Relaxed point defects in Mo2Zn9Ga3 (P-3m1)

Each is one defect in a periodic cell, named by the atoms that it adds and removes. Nearby atoms may have rearranged, and its site needn't be the most stable one. Unless it was free, the lattice is the bulk crystal's, which may come from another functional.

One Zn vacancy (Ga12Mo8Zn35), relaxed in r2SCAN:
55
Lattice="-2.7104 4.6946 -8.6861 0 0 17.3722 8.1313 4.6946 -8.6861" pbc="T T T"
Mo 5.46 6.238 -10.95
Zn 2.734 6.197 -10.783
Zn 4.135 8.617 -10.782
Zn 1.365 7.045 -8.682
Zn 4.085 7.034 -8.681
Zn 1.391 5.442 -6.6
Zn 4.006 5.436 -6.596
Zn 6.822 5.464 -6.566
Zn 5.419 7.893 -6.569
Mo 2.712 7.818 -6.412
Ga 5.44 4.679 -4.355
Ga -1.337 2.346 -4.334
Ga 1.362 2.36 -4.335
Ga -0.026 4.704 -4.344
Ga 4.071 7.025 -4.326
Ga 6.741 7.1 -4.255
Mo 2.763 1.642 -2.27
Mo 5.388 6.173 -2.269
Zn 0.096 1.403 -2.086
Zn 4.011 3.945 -2.115
Zn -1.412 3.951 -2.093
Zn 1.397 3.965 -2.095
Zn 2.692 6.195 -2.102
Zn 4.266 8.605 -2.083
Zn 6.722 7.125 -0.1
Zn -1.333 2.344 -0.004
Zn 1.359 2.356 -0.009
Zn -0.021 4.705 0.004
Zn 5.428 4.676 0
Zn 4.077 7.025 -0.021
Zn 1.289 0.765 2.084
Zn 2.7 3.195 2.101
Zn 1.394 5.443 2.109
Zn 4.012 5.438 2.088
Zn 6.826 5.463 2.075
Zn 5.421 7.891 2.077
Mo -0.021 3.146 2.294
Mo 2.712 7.818 2.26
Ga 4.055 2.357 4.349
Ga 1.37 7.036 4.328
Ga 4.09 7.027 4.334
Ga 1.328 2.366 4.356
Ga -0.07 4.706 4.426
Ga 5.445 4.679 4.357
Mo 2.688 1.58 6.419
Zn -0.058 1.551 6.582
Zn 4.002 3.946 6.591
Zn 1.333 3.972 6.588
Zn -0.105 4.707 8.59
Zn 4.055 2.349 8.68
Zn 1.306 2.371 8.669
Zn 5.448 4.675 8.672
Zn 1.291 0.768 10.784
Zn 2.697 3.197 10.763
Mo -0.016 3.142 10.943

One Mo vacancy (Ga12Mo7Zn36), relaxed in r2SCAN:
55
Lattice="-2.7104 4.6946 -8.6861 0 0 17.3722 8.1313 4.6946 -8.6861" pbc="T T T"
Mo 5.407 6.252 -10.968
Zn 2.704 6.194 -10.736
Zn 5.467 4.716 -8.657
Zn 4.107 7.071 -8.657
Zn 1.405 5.441 -6.563
Zn 4.007 5.443 -6.562
Zn 6.843 5.522 -6.567
Zn 5.493 7.86 -6.567
Ga 5.489 4.734 -4.356
Ga 4.134 7.081 -4.356
Ga -1.347 2.352 -4.321
Ga -0.07 4.719 -4.339
Mo 2.724 1.573 -2.265
Mo 5.402 6.249 -2.236
Zn 1.412 3.945 -2.079
Zn 4.006 3.94 -2.11
Zn 6.828 3.946 -2.088
Zn 2.705 6.194 -2.11
Zn 4.121 8.635 -2.088
Zn 0.004 1.498 -2.035
Zn -1.411 3.949 -2.035
Zn -1.328 2.363 0.041
Zn 1.339 2.37 0.032
Zn 4.032 2.364 0.028
Zn 0.011 4.669 0.032
Zn 5.421 4.695 0.022
Zn 1.353 7.005 0.028
Zn 4.066 7.042 0.022
Zn 1.312 0.813 2.115
Zn 2.64 3.17 2.107
Zn -1.35 5.425 2.115
Zn 1.355 5.396 2.107
Zn 3.953 5.412 2.099
Zn 6.889 5.412 2.103
Zn 5.421 7.954 2.103
Mo 5.42 3.133 2.287
Mo 2.713 7.822 2.287
Ga -1.289 2.386 4.231
Ga 1.29 2.392 4.226
Ga 0.006 4.616 4.226
Ga 3.996 2.387 4.327
Ga 5.412 4.688 4.349
Ga 1.355 6.962 4.327
Ga 4.056 7.037 4.349
Mo 2.724 1.573 6.422
Zn 0 1.507 6.489
Zn -1.406 3.941 6.489
Zn 1.407 3.942 6.546
Zn 4.006 3.94 6.637
Zn 1.336 2.31 8.678
Zn -1.346 2.353 8.67
Zn -0.042 4.697 8.678
Zn 2.704 3.191 10.809
Mo -0.01 3.124 10.964
Ga 1.342 2.274 13.033

One Ga vacancy (Ga11Mo8Zn36), relaxed in r2SCAN:
55
Lattice="-2.7104 4.6946 -8.6861 0 0 17.3722 8.1313 4.6946 -8.6861" pbc="T T T"
Mo 5.436 6.293 -10.965
Zn 2.71 6.229 -10.798
Zn 5.449 4.709 -8.682
Zn 1.34 7.025 -8.677
Zn 4.066 7.042 -8.686
Zn 3.979 5.423 -6.6
Zn 6.862 5.429 -6.583
Zn 5.421 7.855 -6.574
Zn -1.34 5.378 -6.51
Zn 1.333 5.371 -6.52
Mo 2.696 7.79 -6.407
Ga 4.044 2.354 -4.355
Ga -1.31 2.544 -4.369
Ga 1.297 2.532 -4.372
Ga 5.421 4.695 -4.343
Ga 1.31 6.846 -4.317
Ga 4.041 7.043 -4.33
Mo 2.697 1.595 -2.285
Mo 5.419 6.26 -2.275
Zn -1.333 4.018 -2.167
Zn 1.34 4.011 -2.176
Zn 0 1.547 -2.14
Zn 3.98 3.96 -2.104
Zn 6.863 3.966 -2.086
Zn 2.691 6.211 -2.094
Zn 1.355 2.347 0
Zn -1.34 2.364 -0.009
Zn 0.027 4.697 0.025
Zn 5.393 4.68 -0.004
Zn 4.066 7.042 0
Zn 6.769 7.024 -0.032
Zn 2.71 3.148 2.14
Zn -1.421 5.419 2.11
Zn 1.424 5.42 2.125
Zn 4.009 5.422 2.105
Zn 6.826 5.419 2.095
Zn 5.441 7.873 2.094
Mo 0.013 3.1 2.285
Mo 2.712 7.824 2.275
Ga 0 4.695 4.343
Ga 5.421 4.695 4.343
Ga 4.091 7.04 4.33
Ga 1.414 2.163 4.372
Ga -1.333 2.341 4.355
Mo 2.719 1.649 6.527
Zn 0.026 1.517 6.58
Zn -1.424 3.969 6.561
Zn 1.421 3.97 6.577
Zn 4.016 3.97 6.591
Zn 6.833 3.968 6.581
Zn 1.355 2.347 8.686
Zn 4.072 2.366 8.718
Zn -0.027 4.692 8.661
Mo -0.009 3.046 10.845
Zn 2.684 3.177 10.793
